Relaxed point defects in ScPd7As2 (I4/mmm)

Each is one defect in a periodic cell, named by the atoms that it adds and removes. Nearby atoms may have rearranged, and its site needn't be the most stable one. Unless it was free, the lattice is the bulk crystal's, which may come from another functional.

One interstitial H atom (As8HPd28Sc4), relaxed in r2SCAN with the lattice free:
41
Lattice="0.0055 8.0794 -0.0035 -8.1196 -8.0849 0.0041 -10.1366 10.0879 9.9901" pbc="T T T"
Pd -8.105 -2.001 1.994
Pd -6.083 0.013 1.98
Pd -8.102 2.026 1.989
Pd -4.064 2.029 1.988
Pd -6.081 4.054 2.002
Pd -2.024 4.057 1.96
Pd -4.061 6.081 1.989
Pd -2.022 8.095 1.958
As -10.147 -2.001 3.434
As -10.144 2.028 3.427
As -6.081 2.029 3.452
As -6.077 6.082 3.455
Pd -10.145 0.012 4.983
Pd -12.164 2.025 5.006
Pd -8.117 2.028 4.989
Pd -10.142 4.051 4.964
Pd -6.076 4.055 4.994
Pd -12.161 6.065 5.021
Pd -8.114 6.066 4.991
Pd -6.073 8.094 4.996
As -8.108 8.093 6.533
As -8.107 12.118 6.526
As -12.163 4.037 6.555
As -12.16 8.088 6.559
Pd -16.226 2.023 8.009
Pd -14.205 4.037 7.995
Pd -12.165 6.064 8.024
Pd -14.202 8.09 7.997
Pd -10.126 8.092 7.997
Pd -12.162 10.105 8.023
Pd -10.123 12.12 7.992
Pd -8.104 14.146 7.979
Pd -16.224 4.03 9.99
Sc -18.14 6.061 9.99
Sc -14.306 6.063 9.989
Pd -16.222 8.094 9.989
Pd -12.164 8.08 9.989
Sc -14.19 10.104 9.987
Sc -10.136 10.106 9.988
Pd -12.162 12.129 9.986
H -12.16 14.144 9.986
